Relaxed crystal structures

RaRu2Ge2 (Fddd), relaxed in r2SCAN:
{"group": "Fddd", "origin": 2, "cell": {"a": 6.589, "b": 10.677, "c": 12.619}, "sites": [["Ra", "8a", 0.125, 0.125, 0.125], ["Ru", "16g", 0.125, 0.125, 0.5], ["Ge", "16f", 0.125, 0.4507, 0.125]]}

TmZnAlGe2 (P3m1), relaxed in r2SCAN:
{"group": "P3m1", "cell": {"a": 4.132, "c": 6.736}, "sites": [["Tm", "1a", 0, 0, 0], ["Zn", "1b", "1/3", "2/3", 0.3478], ["Al", "1c", "2/3", "1/3", 0.6185], ["Ge", "1b", "1/3", "2/3", 0.7449], ["Ge", "1c", "2/3", "1/3", 0.2415]]}
